Relaxed structures from a DFT study of randomly placed P atoms on Si sites in TiSi2 (Fddd); 11.9 per 100 lattice sites, or 18% of the Si sites

They can include metastable forms, forms that only their symmetry keeps from distorting, and reference structures, such as a clean host or a free molecule. Many lattices were held, and may come from another functional. Learned potentials proposed many of the starting structures, and made any amorphous part.

A periodic cell (25 P, 115 Si and 70 Ti atoms), relaxed in PBEsol with the lattice free:
210
Lattice="-4.7323 -12.2603 4.2365 4.7343 4.0774 12.6843 -11.8296 8.1681 4.2216" pbc="T T T"
Si -1.145 -3.318 2.099
Ti -3.538 -2.099 2.105
Si -3.561 0.686 2.101
Si -1.197 -0.716 2.154
Si -4.733 -10.923 4.23
Ti -4.732 -8.175 4.221
Si -2.391 -6.889 4.23
Ti -2.37 -4.109 4.18
Ti -7.101 -4.045 4.242
Si -4.7 -2.786 4.231
Si -2.381 -1.36 4.239
P -7.091 -1.288 4.233
Ti -4.764 -0.01 4.236
Si -7.091 1.3 4.236
Si -2.389 1.275 4.223
Si -4.727 2.763 4.209
P -9.424 5.36 4.228
Si -4.756 -5.431 4.266
Ti -0.005 -0.009 4.341
Si -9.454 2.761 4.251
Ti -7.12 4.079 4.281
Ti -10.654 6.135 6.241
Ti -5.955 -10.212 6.349
P -8.273 -8.924 6.324
Si -5.889 -7.434 6.329
Si -5.927 -4.776 6.347
Si -1.219 -4.816 6.337
Si -3.542 -3.398 6.329
Ti -5.937 -2.042 6.296
P -13.016 -0.768 6.341
Si -10.605 0.722 6.32
Ti -13.051 2.016 6.289
Ti -3.557 2.029 6.345
Ti 1.149 2.012 6.34
P -5.891 3.325 6.303
Si -10.657 3.352 6.341
Si -1.229 3.352 6.319
Si -3.506 4.819 6.328
Si -3.602 -8.924 6.354
Si -10.688 -7.435 6.369
Ti -8.286 -6.185 6.353
Ti -3.52 -6.151 6.359
Si -10.634 -4.803 6.352
Si -8.297 -3.389 6.375
Ti -10.678 -2.032 6.35
Ti -1.12 -2.001 6.359
Si -3.588 -0.757 6.35
Si -8.295 -0.732 6.362
Si -5.916 0.72 6.364
P -1.239 0.769 6.364
Ti -8.233 2.078 6.405
Si -8.318 4.861 6.375
Ti -5.871 6.114 6.406
Si -4.758 -9.5 8.449
Ti -7.127 -8.193 8.408
Si -7.086 -5.418 8.444
Si -7.093 -2.744 8.444
Si -2.379 -2.747 8.439
Ti -11.868 -0.01 8.446
Si -11.863 2.771 8.42
Ti -4.793 4.088 8.408
Ti 0.017 4.093 8.398
Si -11.833 5.387 8.426
Si -9.466 6.871 8.421
Ti -2.371 -8.145 8.455
Si -9.474 -6.868 8.469
Si -4.748 -6.854 8.452
Si -11.771 -5.398 8.499
Si -2.373 -5.366 8.458
Ti -14.228 -4.15 8.464
Ti -9.453 -4.098 8.515
Ti -4.728 -4.096 8.454
Ti 0.005 -4.076 8.47
Si -11.844 -2.775 8.474
Si -9.479 -1.358 8.455
Si -4.751 -1.353 8.454
Si -14.225 -1.342 8.461
Si 0.027 -1.283 8.499
Ti -2.359 0.009 8.476
Ti -7.125 0.06 8.51
Si -9.528 1.294 8.456
Si -4.703 1.251 8.46
Si -0.014 1.339 8.475
P -7.118 2.806 8.5
Si -2.39 2.795 8.452
Si 2.341 2.761 8.461
Ti -9.473 4.068 8.506
Si -7.151 5.401 8.488
Si -2.321 5.371 8.46
P -8.255 -4.839 10.54
Ti -5.932 2.014 10.534
Si -3.567 3.397 10.548
Ti -3.572 6.143 10.522
P -3.548 -7.422 10.56
Ti -5.916 -6.121 10.578
Ti -1.172 -6.12 10.566
Si -3.581 -4.853 10.556
Si -13.001 -4.77 10.581
Si -15.395 -3.364 10.596
Si -5.888 -3.352 10.565
Si -10.69 -3.331 10.587
P -1.188 -3.347 10.555
Ti -8.29 -2.064 10.574
Ti -13.028 -1.998 10.577
Ti -3.529 -2.03 10.618
Ti 1.227 -2.028 10.615
Si -10.654 -0.761 10.572
Si -5.93 -0.761 10.563
Si -1.129 -0.729 10.601
P -13.021 0.745 10.562
P -8.316 0.731 10.588
P -3.537 0.742 10.589
Si 1.153 0.771 10.565
Ti -1.222 2.027 10.568
Ti -10.66 2.056 10.574
Si -8.265 3.335 10.592
Si 1.183 3.394 10.56
P -10.661 4.803 10.576
Si -5.929 4.812 10.58
Si -1.174 4.786 10.57
Ti -8.351 6.126 10.578
P -10.607 7.426 10.597
Si -5.923 7.428 10.567
Si -8.263 8.912 10.556
Ti -7.126 -4.116 12.645
Ti -2.372 -4.073 12.623
Si -2.341 -6.85 12.678
P -9.497 -5.385 12.727
Si -4.742 -5.407 12.697
Si 0.022 -5.431 12.697
Ti -11.815 -4.113 12.696
P -4.706 -2.786 12.685
Si -0.021 -2.832 12.671
Si -14.204 -2.746 12.677
Si -9.479 -2.749 12.708
Si -11.83 -1.346 12.697
Si -7.132 -1.339 12.669
Si -2.308 -1.281 12.715
Ti -9.469 0.027 12.69
Ti -4.721 -0.032 12.68
Ti 0.064 -0.042 12.733
Si -11.833 1.311 12.682
Si -7.084 1.301 12.678
Si -2.365 1.342 12.712
Si 2.357 1.305 12.664
Si 0.027 2.735 12.662
Si -9.461 2.775 12.71
Si -4.732 2.791 12.66
Ti -7.098 4.068 12.685
Ti -2.385 4.085 12.715
Ti 2.407 4.073 12.672
Si -9.454 5.333 12.71
Si -4.736 5.393 12.669
Si -0.002 5.39 12.668
Si -7.084 6.81 12.669
Si -2.354 6.857 12.658
Ti -9.429 8.147 12.693
Ti -4.749 8.162 12.676
P -7.073 9.455 12.67
Ti -5.882 -2.024 14.746
Si -1.168 -7.447 14.773
Ti -3.546 -6.135 14.789
Si -5.917 -4.826 14.802
Si -1.184 -4.815 14.771
Si -8.266 -3.377 14.808
Si -3.526 -3.391 14.805
Si 1.141 -3.384 14.802
Ti -10.658 -2.033 14.847
Ti -1.146 -2.043 14.796
Si -13.048 -0.764 14.78
Si -8.272 -0.784 14.786
Si -3.499 -0.755 14.825
P 1.165 -0.768 14.839
P -10.642 0.731 14.802
P -5.89 0.721 14.782
Si -1.203 0.72 14.805
Ti -8.267 1.984 14.793
Ti -3.555 2.075 14.837
Si -5.933 3.334 14.784
Si -1.123 3.329 14.777
Si -10.603 3.35 14.819
Si -8.252 4.774 14.811
P -3.542 4.853 14.787
Ti -5.899 6.13 14.801
Ti -1.19 6.107 14.789
P -8.247 7.38 14.766
Si -3.526 7.428 14.786
Si -5.861 8.919 14.789
Ti -8.235 10.159 14.772
Si -2.349 -5.427 16.891
Si -7.083 -2.762 16.912
Si -2.351 -2.753 16.903
Si -4.714 -1.358 16.927
Si -9.39 -1.329 16.933
Ti -11.807 -0.048 16.856
Ti -7.068 0.007 16.868
Si -9.437 1.276 16.916
Si -4.741 1.276 16.938
Si -7.091 2.765 16.903
Ti -4.678 4.052 16.862
Si -7.028 5.35 16.904
P -9.451 6.87 16.916
Ti -7.108 8.171 16.852
P -7.136 10.999 16.883
Ti -4.714 -4.111 16.954
Ti -9.433 4.101 16.954
Si -10.638 -0.718 19.003
Si -8.265 0.676 19.043
Ti -10.614 2.038 19.014
Ti -8.283 -2.065 19.088

A periodic cell (25 P, 115 Si and 70 Ti atoms), relaxed in PBEsol with the lattice free:
210
Lattice="-11.8269 -4.0831 -0.0212 2.3829 -12.2561 8.4591 -2.3478 8.1809 12.6937" pbc="T T T"
Ti -10.684 -6.092 2.09
Si -8.276 -4.867 2.092
P -5.949 -3.342 2.087
P -1.167 -3.331 2.133
Ti -8.329 -2.031 2.056
Si -1.225 -0.782 2.075
Si -5.942 -0.69 2.119
P -10.634 -3.369 2.158
Ti -3.575 -2.049 2.166
Ti -9.452 -8.183 4.221
Si -2.346 -6.858 4.211
Si -7.074 -6.834 4.202
Si -9.447 -5.43 4.215
Si -4.724 -5.414 4.24
Si 0.037 -5.425 4.205
Ti -11.852 -4.081 4.162
Ti -7.045 -4.054 4.173
Si -9.437 -2.777 4.231
P -4.756 -2.834 4.232
Si 0.072 -2.792 4.237
Si -11.826 -1.269 4.211
Si -7.145 -1.275 4.221
P -2.337 -1.208 4.226
Ti -4.691 -0.066 4.207
Si -2.354 1.331 4.189
Ti -2.375 -4.026 4.268
P -8.298 -11.492 6.304
Ti -5.944 -10.26 6.343
Ti -10.637 -10.204 6.331
Si -8.274 -8.865 6.328
Si -3.532 -8.857 6.346
Si -5.89 -7.479 6.301
Si -10.581 -7.415 6.337
Si -1.174 -7.432 6.35
Ti -8.258 -6.118 6.319
Ti -3.49 -6.054 6.328
Si -5.942 -4.89 6.333
P -1.137 -4.861 6.329
Si -10.642 -4.772 6.307
Si -8.259 -3.37 6.315
Ti -5.867 -2.07 6.326
Ti -1.222 -2.084 6.281
Ti -10.673 -2.023 6.317
Si -8.308 -0.689 6.318
Si -5.914 0.69 6.307
Si -10.587 0.752 6.338
Ti -3.496 2.115 6.324
P -1.157 3.292 6.349
Si 1.147 -8.899 6.358
P -3.551 -3.287 6.38
Si -3.534 -0.678 6.368
Si -1.176 0.745 6.357
P -9.51 -15.102 8.4
P -7.014 -13.534 8.413
Ti -0.023 -12.283 8.403
Si -0.049 -9.492 8.449
Si -9.477 -9.416 8.425
Si -4.683 -9.446 8.45
Ti -7.075 -8.21 8.437
Si -4.721 -6.815 8.423
Si -11.813 -5.424 8.399
Ti -9.426 -4.065 8.438
Ti -4.721 -4.055 8.401
Ti -0.009 -4.101 8.41
P -7.069 -2.789 8.425
Si -9.505 -1.313 8.427
Ti -11.869 0.016 8.404
Ti -7.079 -0.044 8.435
Si -4.736 1.345 8.408
Ti -4.654 4.127 8.414
P -2.369 -13.517 8.513
Ti -9.359 -12.276 8.48
Ti -4.74 -12.281 8.455
P -7.042 -10.919 8.479
Si -2.352 -10.915 8.455
Ti -2.34 -8.156 8.46
Si 0.008 -6.87 8.462
Si -9.43 -6.819 8.451
Si -7.094 -5.435 8.458
Si -2.351 -5.414 8.507
Si -11.824 -2.783 8.472
Si -2.339 -2.746 8.486
Si -4.709 -1.274 8.468
Ti -2.367 0.018 8.502
Si -9.433 1.346 8.452
Si -7.093 2.741 8.471
Si -2.353 2.783 8.479
Ti -8.276 -10.277 10.502
Ti 1.28 -10.193 10.511
Si -10.613 -8.858 10.532
Si -3.558 -7.438 10.539
Ti -10.625 -6.119 10.548
Ti -8.244 -2.048 10.5
Si -10.639 -0.695 10.532
Si -8.264 0.702 10.541
P -3.572 0.763 10.532
Ti -3.553 6.153 10.541
P -8.248 -13.019 10.589
Si -5.836 -11.454 10.574
Si -1.157 -11.479 10.556
Ti -3.519 -10.201 10.562
Si -1.196 -8.881 10.605
Si -5.883 -8.837 10.567
Si -8.252 -7.456 10.565
P 1.189 -7.369 10.559
Ti -5.893 -6.107 10.561
Ti -1.102 -6.117 10.623
Si -8.263 -4.808 10.576
Si -3.539 -4.764 10.574
Si -10.625 -3.372 10.56
Si -5.872 -3.364 10.572
Si -1.153 -3.345 10.568
Ti -3.533 -1.989 10.576
Si -1.114 -0.755 10.564
Si -5.926 -0.732 10.591
Si -12.986 0.713 10.599
Ti -10.637 2.04 10.56
Ti -5.871 2.017 10.567
Ti -1.234 2.014 10.629
Si -8.247 3.379 10.588
Si -3.552 3.364 10.59
Si -5.892 4.784 10.558
Ti -7.099 -12.269 12.618
Si -9.395 -10.93 12.701
Si -4.686 -10.905 12.689
Si -7.078 -9.49 12.65
Si -2.361 -9.523 12.694
Ti -9.473 -8.173 12.677
Ti -4.706 -8.164 12.681
Ti 0.058 -8.106 12.719
Si -2.402 -6.861 12.652
Si -7.081 -6.823 12.682
Si -9.438 -5.413 12.682
Si -4.712 -5.403 12.69
P 0.034 -5.32 12.702
Ti -11.83 -4.056 12.68
Ti -7.066 -4.085 12.691
Ti -2.31 -4.105 12.684
Si -9.431 -2.749 12.657
Si -4.712 -2.73 12.707
Si 0.039 -2.739 12.695
Si -11.763 -1.308 12.658
Si -7.09 -1.347 12.69
Si -2.319 -1.349 12.673
Ti -9.442 0.005 12.664
Ti -4.675 0.051 12.689
Si -11.81 1.35 12.701
Si -7.096 1.317 12.659
P -2.327 1.302 12.749
Si -9.444 2.724 12.669
Si -4.769 2.832 12.672
Ti -11.875 4.165 12.734
Ti -7.093 4.152 12.745
Si -9.476 5.345 12.666
Si -4.7 5.368 12.698
Si -2.356 6.853 12.653
Ti -2.379 4.052 12.756
P -1.226 -7.383 14.741
Ti -10.699 -10.262 14.791
Ti -5.889 -10.199 14.786
Si -3.561 -8.908 14.81
Si -8.246 -8.848 14.77
Si -10.613 -7.418 14.816
Si -5.899 -7.444 14.788
Ti -8.253 -6.112 14.81
Ti -3.494 -6.141 14.797
Si -10.61 -4.792 14.808
Si -5.873 -4.8 14.808
Si -1.164 -4.776 14.807
Si -8.278 -3.375 14.792
Si -3.525 -3.38 14.792
Ti -10.619 -2.047 14.792
Ti -1.15 -2.023 14.797
Si -3.473 -0.776 14.788
Si -12.919 -0.718 14.79
Si -8.297 -0.734 14.78
Si -10.616 0.701 14.793
Si -1.152 0.713 14.832
P -5.885 0.774 14.771
Ti -8.226 2.076 14.798
Ti -3.542 2.057 14.763
Si -5.885 3.312 14.822
Ti -5.887 -2 14.897
Si -9.395 -9.471 16.877
Ti -7.061 -8.178 16.919
Si -4.702 -6.876 16.903
Si -9.445 -6.827 16.937
Si -11.802 -5.423 16.917
Si -7.02 -5.448 16.919
Si -2.377 -5.358 16.909
Ti 0.029 -4.14 16.93
Si -11.806 -2.758 16.916
P -7.123 -2.809 16.931
Si -2.286 -2.767 16.888
Si -9.466 -1.274 16.904
P -4.658 -1.249 16.925
Ti -7.017 -0.041 16.857
Ti -2.37 -0.005 16.929
P 0.05 -6.885 16.988
Ti -9.418 -4.056 16.979
Ti -4.719 -4.028 16.963
Si -10.577 -8.905 19.015
Si -8.266 -7.492 19.018
Si -8.173 -4.889 19.02
P -3.507 -4.834 18.985
Si -1.125 -3.334 19.012
Ti -3.541 -2.068 18.985
Ti -10.616 -6.072 19.112
Ti -5.813 -6.09 19.089
Si -5.932 -3.287 19.058

A periodic cell (25 P, 115 Si and 70 Ti atoms), relaxed in PBEsol with the lattice free:
210
Lattice="-11.8193 -0.0019 -4.221 -2.3722 -12.2567 8.4601 -2.3748 8.1771 12.698" pbc="T T T"
Si -10.58 0.732 -2.153
Ti -10.666 -2.042 -2.113
Si -8.287 -0.725 -2.114
Ti -11.84 0.028 -0.056
P -11.798 -5.376 -0.038
Ti -9.487 -4.104 -0.005
Si -11.815 -2.766 0.012
Si -7.083 -2.769 -0.009
Si -4.73 -1.357 -0.006
Si -9.462 -1.348 -0.004
Ti -7.096 -0.009 0.01
Si -9.43 1.277 -0.019
Ti -2.344 -0.011 0.061
Si -13.022 -7.47 2.145
Ti -10.706 -6.089 2.071
Si -8.289 -4.784 2.094
Si -5.923 -3.407 2.108
Si -10.603 -3.322 2.124
Ti -13.037 -2.108 2.121
Ti -8.27 -2.041 2.117
Ti -3.519 -2.038 2.116
Si -5.902 -0.767 2.113
P -1.184 -0.758 2.123
Si -10.656 -0.739 2.082
Si -13.001 0.686 2.097
Si -8.295 0.687 2.104
Si -3.592 0.715 2.13
Ti -10.656 2.089 2.1
Si -13.023 3.268 2.102
P -13 -4.86 2.174
Ti -5.913 2.076 2.223
P -7.102 -6.888 4.234
Si -9.505 -5.396 4.21
Si -4.698 -5.398 4.233
Ti -11.847 -4.099 4.206
Ti -7.095 -4.146 4.238
Si -9.453 -2.757 4.231
Si -4.763 -2.762 4.223
Si -11.83 -1.345 4.22
Si -2.382 -1.32 4.243
Ti -9.465 0.015 4.214
Ti -4.77 0.038 4.245
P -11.775 1.227 4.215
P -7.135 1.207 4.237
Si -9.484 2.818 4.219
Ti -7.115 4.037 4.182
Ti -11.814 4.123 4.189
Si -11.815 -9.468 4.255
Ti -9.422 -8.176 4.303
Si -11.833 -6.863 4.27
Ti -2.339 -4.092 4.326
Si -7.089 -1.369 4.253
Si -2.404 1.25 4.251
P -4.746 2.823 4.29
Si -3.54 -8.876 6.328
Ti -8.267 -6.188 6.31
Si -10.635 -4.804 6.342
Si -8.293 -3.393 6.343
Si -12.964 -3.31 6.35
Ti -10.644 -2.051 6.344
Si -8.301 -0.759 6.345
Si -10.603 0.719 6.343
Ti -8.267 2.04 6.283
Ti -12.984 2.054 6.286
Si -12.986 4.848 6.349
Si -8.273 -11.541 6.376
Ti -10.606 -10.199 6.352
Ti -5.941 -10.19 6.369
Si -12.976 -8.882 6.371
P -8.267 -8.947 6.369
Si -10.682 -7.429 6.385
Si -5.853 -7.433 6.353
Ti -13.025 -6.098 6.438
Ti -3.52 -6.059 6.366
Si -5.94 -4.853 6.364
P -3.592 -3.301 6.367
Ti -5.901 -2.074 6.411
Si -13.012 -0.724 6.363
Si -3.552 -0.688 6.362
Si -5.93 0.691 6.379
Ti -3.552 2.106 6.357
Si -10.642 3.349 6.35
Si -5.959 3.336 6.363
Si -8.238 4.798 6.353
P -14.194 -9.477 8.449
Ti -14.19 -4.101 8.429
P -11.832 2.798 8.428
Ti -4.634 4.101 8.405
Si -7.113 -10.991 8.492
Si -2.356 -10.923 8.459
Si -9.448 -9.493 8.489
Si -4.701 -9.512 8.458
Ti -7.099 -8.202 8.461
Ti -2.367 -8.169 8.479
Si -14.281 -6.878 8.511
Si -9.451 -6.858 8.467
Si -4.709 -6.852 8.453
Si -7.109 -5.45 8.466
Si -2.355 -5.405 8.508
P -11.832 -5.328 8.475
Ti -9.476 -4.075 8.482
Ti -4.727 -4.073 8.472
P -7.108 -2.786 8.459
Si -11.825 -2.721 8.483
Si -2.363 -2.746 8.483
Si -14.198 -1.324 8.476
Si -9.515 -1.296 8.462
Si -4.687 -1.283 8.494
Ti -7.103 -0.055 8.467
Ti -11.826 0.066 8.457
Ti -2.333 0.064 8.461
Si -14.225 1.31 8.462
Si -9.403 1.313 8.456
Si -4.773 1.313 8.472
Si -7.131 2.727 8.477
P -2.398 2.784 8.47
Ti -14.159 4.086 8.456
Ti -9.487 4.115 8.456
Si -11.842 5.416 8.47
Si -7.036 5.386 8.467
P -2.367 5.392 8.506
Si -14.203 6.848 8.476
P -9.455 6.895 8.459
Ti -11.868 -8.148 8.577
P -5.886 -8.93 10.522
Ti -8.275 -2.054 10.535
Ti -10.667 2.069 10.516
Ti -8.299 6.141 10.529
Ti -3.53 6.122 10.542
Ti -3.561 -10.228 10.628
P -10.634 -8.969 10.571
Si -8.296 -7.391 10.558
Si -3.539 -7.425 10.574
P -13.098 -7.332 10.57
Ti -10.742 -6.179 10.587
Ti -5.895 -6.149 10.577
Si -13.024 -4.775 10.576
Si -8.279 -4.793 10.576
P -3.568 -4.828 10.596
Si -10.659 -3.332 10.618
Si -5.942 -3.332 10.587
Ti -3.555 -2.091 10.592
Ti -13.019 -2.035 10.589
Si -10.653 -0.689 10.59
Si -5.903 -0.695 10.592
Si -13.014 0.703 10.579
Si -8.278 0.708 10.599
Si -3.568 0.694 10.58
Ti -5.916 2.047 10.592
Si -3.576 3.342 10.611
Si -13.009 3.368 10.568
Si -8.295 3.388 10.575
Si -10.656 4.821 10.599
Si -5.899 4.785 10.56
Si -5.919 7.467 10.612
Ti -4.799 -8.21 12.681
Si -7.123 -6.829 12.669
Si -9.434 -5.381 12.671
P -14.205 -5.261 12.726
Si -4.754 -5.349 12.716
Ti -7.105 -4.081 12.702
Si -9.471 -2.762 12.693
Si -14.213 -2.721 12.687
Si -4.758 -2.73 12.721
Si -11.828 -1.289 12.695
Si -7.096 -1.314 12.674
Ti -4.742 0.006 12.704
Ti -14.199 0.06 12.717
Si -11.797 1.324 12.675
Si -7.104 1.346 12.706
Si -4.743 2.747 12.729
Si -9.465 2.752 12.688
Ti -7.097 4.083 12.691
Si -4.739 5.398 12.673
P -11.779 -6.899 12.758
Ti -11.882 -4.118 12.75
Ti -9.459 -0.005 12.752
P -5.942 -7.344 14.757
Ti -12.993 -6.075 14.776
Ti -8.257 -6.145 14.801
Si -10.587 -4.822 14.806
Si -5.939 -4.768 14.829
Si -8.29 -3.37 14.83
P -13.004 -3.251 14.813
Si -3.573 -3.325 14.788
Ti -15.349 -2.046 14.834
Ti -10.656 -2.03 14.811
Ti -5.962 -2.009 14.827
P -8.289 -0.756 14.798
Si -13.014 -0.681 14.838
Si -3.554 -0.695 14.824
Si -10.716 0.755 14.828
Si -5.902 0.752 14.813
Si -5.908 3.396 14.837
Si -3.569 4.814 14.805
Ti -3.576 -6.143 14.911
Si -15.411 -4.806 14.852
Ti -8.316 1.993 14.862
Ti -3.541 2.054 14.86
Si -7.153 -5.35 16.942
Ti -14.14 -4.071 16.877
Ti -9.497 -4.094 16.945
Ti -4.713 -4.134 16.93
Si -11.816 -2.776 16.931
Si -9.47 -1.338 16.928
Si -4.742 -1.334 16.934
Ti -7.159 -0.008 16.881
Si -4.788 1.282 16.944
Si -7.101 -2.76 16.961
Si -5.928 -3.366 19.055
